Relaxed structures: Hg0.6875Cd0.3125Te/Hg0.5625Cd0.4375Te on CdTe(001)

Each layer is strained to the substrate's lattice, and an alloy is one quasirandom cell.

A superlattice of the two layers (Cd17Hg31Te48), relaxed in r2SCAN:
96
Lattice="9.232 0 0 0 9.232 0 0 0 39.2401" pbc="T T T"
Hg -0.001 0 0.815
Hg 0 4.617 0.815
Hg 4.617 4.617 0.818
Cd 4.615 9.231 0.819
Te 2.309 0 2.449
Te 6.921 0 2.45
Te 2.307 4.616 2.452
Te 6.925 4.616 2.454
Hg 2.308 2.307 4.089
Hg 6.924 2.307 4.09
Hg 2.308 6.924 4.088
Hg 6.923 6.925 4.089
Te 0 2.307 5.725
Te 4.616 2.309 5.729
Te 0 6.924 5.723
Te 4.615 6.921 5.728
Hg 0 0 7.36
Hg 0 4.616 7.36
Cd 4.617 4.614 7.36
Hg 4.616 9.231 7.363
Te 6.925 0 9.005
Te 2.313 4.62 8.995
Te 6.919 4.616 8.999
Te 2.307 9.228 8.999
Hg 2.31 2.308 10.631
Cd 6.924 2.311 10.628
Cd 2.309 6.921 10.632
Cd 6.923 6.922 10.63
Te 4.622 2.304 12.267
Te 9.229 2.309 12.261
Te 0 6.924 12.256
Te 4.616 6.93 12.262
Hg 9.231 0 13.899
Hg 0 4.617 13.899
Hg 4.617 4.617 13.902
Cd 4.615 9.231 13.901
Te 2.309 0 15.533
Te 6.921 0.001 15.534
Te 2.307 4.616 15.535
Te 6.925 4.616 15.537
Hg 2.308 2.307 17.172
Hg 6.924 2.307 17.174
Hg 2.308 6.925 17.171
Hg 6.923 6.926 17.172
Te 0 2.307 18.808
Te 4.615 2.309 18.812
Te 0 6.926 18.807
Te 4.615 6.922 18.811
Hg 0 0.001 20.445
Hg 4.616 -0.001 20.447
Cd 4.617 4.616 20.441
Hg 9.231 4.617 20.441
Te 6.925 0 22.087
Te 2.312 4.622 22.076
Te 6.918 4.615 22.081
Te 2.307 9.231 22.084
Hg 2.309 2.311 23.714
Cd 6.925 2.308 23.711
Cd 2.307 6.924 23.713
Cd 6.924 6.922 23.711
Te 4.622 2.312 25.348
Te 9.228 2.312 25.347
Te 0 6.918 25.341
Te 4.616 6.918 25.341
Cd 4.618 4.616 26.981
Cd 9.231 4.616 26.98
Hg 0 9.231 26.98
Hg 4.617 9.231 26.981
Te 2.308 0 28.614
Te 2.308 4.614 28.605
Te 6.924 4.621 28.611
Te 6.925 9.23 28.62
Hg 2.308 2.308 30.249
Hg 2.309 6.923 30.246
Cd 6.923 6.922 30.249
Hg 6.924 2.31 30.252
Te 0.001 2.308 31.886
Te 4.615 2.31 31.889
Te 4.62 6.919 31.884
Te 9.229 6.925 31.879
Hg 0 0 33.52
Cd 4.616 4.616 33.519
Hg 9.231 4.617 33.518
Hg 4.617 9.23 33.521
Te 6.925 0 35.163
Te 2.312 4.621 35.152
Te 6.918 4.616 35.158
Te 2.308 9.228 35.157
Hg 2.31 2.309 36.788
Cd 6.924 2.309 36.787
Cd 2.308 6.923 36.789
Cd 6.923 6.922 36.788
Te 4.621 2.304 38.424
Te 9.229 2.309 38.419
Te 0 6.923 38.414
Te 4.615 6.928 38.419
